Relaxed structures from a DFT study of these cases:
- a layer of atomic O on the Al/Rh-terminated RhAl(110) surface; 10.6 O atoms/nm²
- subsurface interstitial O under the Al/Rh-terminated RhAl(110) surface
- inward diffusion of O at the Al/Rh-terminated RhAl(110) surface
- outward diffusion of O at the Al/Rh-terminated RhAl(110) surface
- the transition state for diffusion of O into the Al/Rh-terminated RhAl(110) surface

They can include metastable forms, forms that only their symmetry keeps from distorting, and reference structures, such as a clean host or a free molecule. Many lattices were held, and may come from another functional. Learned potentials proposed many of the starting structures, and made any amorphous part.

A slab (36 Al, 8 O and 36 Rh atoms), relaxed in rev-vdW-DF2 with the first 24 atoms held:
80
Lattice="8.9631 0 0 -2.9877 8.4505 0 0 0 24.1" pbc="T T F"
Rh 4.482 0 5.5
Al 1.992 0.704 5.5
Rh -0.498 1.408 5.5
Al 5.975 2.113 5.5
Rh 3.486 2.817 5.5
Al 0.996 3.521 5.5
Rh -1.494 4.225 5.5
Al 4.979 4.929 5.5
Rh 2.49 5.634 5.5
Al 0 6.338 5.5
Rh -2.49 7.042 5.5
Al 3.984 7.746 5.5
Al 0 0 7.613
Rh 6.473 0.704 7.613
Al 3.984 1.408 7.613
Rh 1.494 2.113 7.613
Al -0.996 2.817 7.613
Rh 5.477 3.521 7.613
Al 2.988 4.225 7.613
Rh 0.498 4.929 7.613
Al -1.992 5.634 7.613
Rh 4.482 6.338 7.613
Al 1.992 7.042 7.613
Rh -0.498 7.746 7.613
Rh 4.48 0 9.722
Al 1.992 0.7 9.719
Rh -0.495 1.406 9.717
Al 5.971 2.108 9.708
Rh 3.471 2.813 9.72
Al 0.992 3.527 9.716
Rh 7.467 4.223 9.71
Al 4.977 4.924 9.701
Rh 2.493 5.633 9.73
Al 0.001 6.338 9.714
Rh -2.488 7.051 9.709
Al 3.982 7.75 9.711
Rh 6.48 0.701 11.799
Rh 1.479 2.114 11.809
Al 7.961 2.783 11.848
Rh 5.461 3.519 11.774
Rh 0.485 4.929 11.804
Al -1.993 5.67 11.821
Rh 4.504 6.335 11.786
Rh -0.508 7.745 11.804
Al 0 0.006 11.909
Al 3.98 1.433 11.868
Al 2.979 4.224 11.897
Al 1.983 7.016 11.866
Rh 7.428 4.224 13.765
Rh 1.464 8.444 13.812
Al 1.971 0.726 13.916
Al 0.995 3.512 13.942
Al 4.946 4.908 13.916
Rh 2.436 5.599 13.944
Al 3.985 7.681 13.875
Rh 8.441 1.395 13.997
Al 5.941 2.091 13.995
Rh 3.48 2.833 13.957
Rh -2.463 7.031 13.964
Al -0.005 6.276 14.1
Rh 6.373 0.503 15.804
Rh 4.453 6.289 15.838
Rh 1.529 2.108 15.877
Rh 5.902 3.727 15.864
Rh -0.233 7.941 15.862
Rh -0.35 4.079 16.023
Al -2.931 8.416 16.284
Al 2.821 4.402 16.724
Al -1.582 5.985 16.961
O 1.603 8.445 17.044
O 1.121 4.788 17.193
O 5.905 6.903 17.249
Al 4.645 1.779 17.298
Al 7.532 2.273 17.268
O 3.197 2.76 17.293
O 0.057 1.338 17.437
Al 1.412 6.606 17.42
O 3.132 6.044 17.476
O -0.32 6.904 17.821
O 6.051 2.295 18.217

A slab (36 Al, 8 O and 36 Rh atoms), relaxed in rev-vdW-DF2 with the first 24 atoms held:
80
Lattice="8.9631 0 0 -2.9877 8.4505 0 0 0 24.1" pbc="T T F"
Rh 4.482 0 5.5
Al 1.992 0.704 5.5
Rh -0.498 1.408 5.5
Al 5.975 2.113 5.5
Rh 3.486 2.817 5.5
Al 0.996 3.521 5.5
Rh -1.494 4.225 5.5
Al 4.979 4.929 5.5
Rh 2.49 5.634 5.5
Al 0 6.338 5.5
Rh -2.49 7.042 5.5
Al 3.984 7.746 5.5
Al 0 0 7.613
Rh 6.473 0.704 7.613
Al 3.984 1.408 7.613
Rh 1.494 2.113 7.613
Al -0.996 2.817 7.613
Rh 5.477 3.521 7.613
Al 2.988 4.225 7.613
Rh 0.498 4.929 7.613
Al -1.992 5.634 7.613
Rh 4.482 6.338 7.613
Al 1.992 7.042 7.613
Rh -0.498 7.746 7.613
Rh 4.485 0.001 9.722
Al 1.993 0.7 9.719
Rh -0.492 1.405 9.716
Al 5.973 2.11 9.705
Rh 3.471 2.812 9.716
Al 0.996 3.525 9.709
Rh 7.467 4.224 9.704
Al 4.978 4.925 9.707
Rh 2.501 5.636 9.725
Al 0.003 6.338 9.709
Rh -2.492 7.047 9.72
Al 3.984 7.75 9.716
Rh 6.486 0.708 11.8
Rh 1.482 2.114 11.809
Al 7.966 2.792 11.84
Rh 5.466 3.517 11.768
Rh 0.498 4.925 11.779
Al -1.988 5.657 11.841
Rh 4.498 6.338 11.807
Rh -0.499 7.74 11.798
Al 0.006 -0.001 11.912
Al 3.987 1.435 11.868
Al 2.983 4.22 11.898
Al 1.987 7.016 11.869
Rh 4.459 0.001 13.816
Rh -1.491 4.225 13.763
Al 1.991 0.734 13.898
Rh 3.506 2.826 13.946
Al 4.968 4.917 13.909
Rh 2.467 5.608 13.933
Al 3.983 7.72 13.889
Rh 8.451 1.4 13.978
Al 5.958 2.146 14.01
Al 0.998 3.53 13.955
Al 0.013 6.29 14.043
Rh -2.456 7.044 13.987
Rh 6.352 0.56 15.812
Rh 4.406 6.317 15.81
Rh -0.281 7.911 15.847
Rh 1.536 2.116 15.853
Rh 5.932 3.851 15.877
Rh -0.052 4.568 15.953
Al 8.943 0.016 16.28
Al 7.697 2.571 17.042
Al -1.736 6.062 16.994
O 4.573 0.011 17.099
Al 2.399 4.28 17.082
Al 4.621 1.814 17.229
O 2.943 5.978 17.229
O 5.758 6.994 17.3
O 0.044 1.447 17.361
O 3.16 2.743 17.421
Al 1.246 6.632 17.513
O -0.499 7.063 17.834
O 6.138 2.414 17.923
O 0.905 4.826 17.889

A slab (36 Al, 8 O and 36 Rh atoms), relaxed in rev-vdW-DF2 with the first 24 atoms held:
80
Lattice="8.9631 0 0 -2.9877 8.4505 0 0 0 24.1" pbc="T T F"
Rh 4.482 0 5.5
Al 1.992 0.704 5.5
Rh -0.498 1.408 5.5
Al 5.975 2.113 5.5
Rh 3.486 2.817 5.5
Al 0.996 3.521 5.5
Rh -1.494 4.225 5.5
Al 4.979 4.929 5.5
Rh 2.49 5.634 5.5
Al 0 6.338 5.5
Rh -2.49 7.042 5.5
Al 3.984 7.746 5.5
Al 0 0 7.613
Rh 6.473 0.704 7.613
Al 3.984 1.408 7.613
Rh 1.494 2.113 7.613
Al -0.996 2.817 7.613
Rh 5.477 3.521 7.613
Al 2.988 4.225 7.613
Rh 0.498 4.929 7.613
Al -1.992 5.634 7.613
Rh 4.482 6.338 7.613
Al 1.992 7.042 7.613
Rh -0.498 7.746 7.613
Rh 4.495 0.003 9.705
Al 1.996 0.708 9.71
Rh 8.465 1.396 9.72
Al 5.969 2.112 9.71
Rh 3.479 2.821 9.721
Al 1.003 3.521 9.7
Rh 7.468 4.216 9.703
Al 4.968 4.931 9.709
Rh 2.504 5.646 9.722
Al 0.001 6.339 9.72
Rh 6.467 7.049 9.735
Al 3.981 7.748 9.722
Rh 6.452 0.702 11.813
Rh 1.482 2.113 11.818
Al 7.965 2.737 11.814
Rh 5.471 3.525 11.807
Rh 0.546 4.851 11.757
Al 6.918 5.591 11.751
Rh 4.498 6.358 11.847
Rh -0.494 7.835 11.759
Al 3.976 1.445 11.857
Al 3.001 4.22 11.882
Al 1.955 7.017 11.881
Al 8.936 0.023 11.952
O -1.206 6.087 13.272
Rh 4.435 0.037 13.843
Rh 7.541 4.008 13.795
Al 1.983 0.819 13.936
Rh 2.47 5.602 13.939
Al 3.887 7.747 13.937
Al 5.923 2.146 14.042
Rh 3.503 2.872 13.987
Al 1.018 3.509 13.961
Al 4.964 4.991 13.955
Rh 8.379 1.41 14.07
Rh 6.332 7.263 14.228
Al 0.193 6.367 14.358
Rh 6.273 0.598 15.884
Rh 1.491 2.159 15.921
Rh 5.834 3.898 15.897
Rh 4.331 6.385 15.926
Rh -0.457 8.041 15.927
Rh 0.015 4.547 15.979
Al 2.963 4.237 16.337
Al 8.844 0.043 16.448
Al -1.755 5.97 17.015
Al 7.589 2.583 17.064
O 4.438 0.042 17.265
O 2.725 5.73 17.316
Al 1.281 6.708 17.32
O -0.006 1.533 17.432
Al 4.587 1.831 17.364
O 3.124 2.775 17.369
O 5.848 7.005 17.454
O 6.109 2.382 18.047
O -0.241 6.121 17.981

A slab (36 Al, 8 O and 36 Rh atoms), relaxed in rev-vdW-DF2 with the first 24 atoms held:
80
Lattice="8.9631 0 0 -2.9877 8.4505 0 0 0 24.1" pbc="T T F"
Rh 4.482 0 5.5
Al 1.992 0.704 5.5
Rh -0.498 1.408 5.5
Al 5.975 2.113 5.5
Rh 3.486 2.817 5.5
Al 0.996 3.521 5.5
Rh -1.494 4.225 5.5
Al 4.979 4.929 5.5
Rh 2.49 5.634 5.5
Al 0 6.338 5.5
Rh -2.49 7.042 5.5
Al 3.984 7.746 5.5
Al 0 0 7.613
Rh 6.473 0.704 7.613
Al 3.984 1.408 7.613
Rh 1.494 2.113 7.613
Al -0.996 2.817 7.613
Rh 5.477 3.521 7.613
Al 2.988 4.225 7.613
Rh 0.498 4.929 7.613
Al -1.992 5.634 7.613
Rh 4.482 6.338 7.613
Al 1.992 7.042 7.613
Rh -0.498 7.746 7.613
Rh 4.483 0.009 9.713
Al 1.986 0.704 9.708
Rh 8.465 1.399 9.72
Al 5.978 2.112 9.711
Rh 3.48 2.821 9.723
Al 0.993 3.518 9.704
Rh 7.459 4.225 9.698
Al 4.983 4.929 9.715
Rh 2.504 5.63 9.733
Al 0.003 6.338 9.72
Rh 6.466 7.037 9.717
Al 3.995 7.747 9.713
Rh 6.472 0.701 11.828
Al 3.99 1.475 11.845
Rh 1.495 2.117 11.817
Al 7.976 2.775 11.833
Rh 5.494 3.528 11.792
Rh 0.503 4.843 11.751
Rh 4.483 6.327 11.841
Al 2.042 7.074 11.754
Rh -0.545 7.815 11.771
Al 8.952 0.009 11.899
Al 3.019 4.203 11.93
Al -1.96 5.669 11.863
O 1.232 6.652 13.316
Rh -1.466 4.186 13.781
Rh 4.417 0.221 13.879
Al 1.963 0.749 13.927
Al 4.006 7.678 13.93
Rh 8.454 1.388 14.001
Al 6.008 2.134 14.043
Rh 3.58 2.832 14.04
Al 1 3.433 13.953
Al 5.07 4.921 13.955
Rh -2.47 7.078 13.976
Rh 2.614 5.385 14.172
Al -0.19 6.227 14.313
Rh 6.417 0.508 15.843
Rh 1.579 2.095 15.912
Rh 5.945 3.774 15.943
Rh 4.539 6.291 15.919
Rh -0.334 7.972 15.908
Rh 0.133 4.495 15.969
Al -2.932 8.432 16.345
Al 3.106 4.153 16.42
Al 7.681 2.451 17.073
Al -1.616 5.844 17.068
Al 4.668 1.683 17.342
Al 1.378 6.564 17.344
O 1.503 8.353 17.25
O 0.108 1.432 17.415
O 3.216 2.649 17.383
O 2.869 5.651 17.376
O 6.021 6.958 17.38
O 6.177 2.268 18.035
O -0.128 5.989 18.054
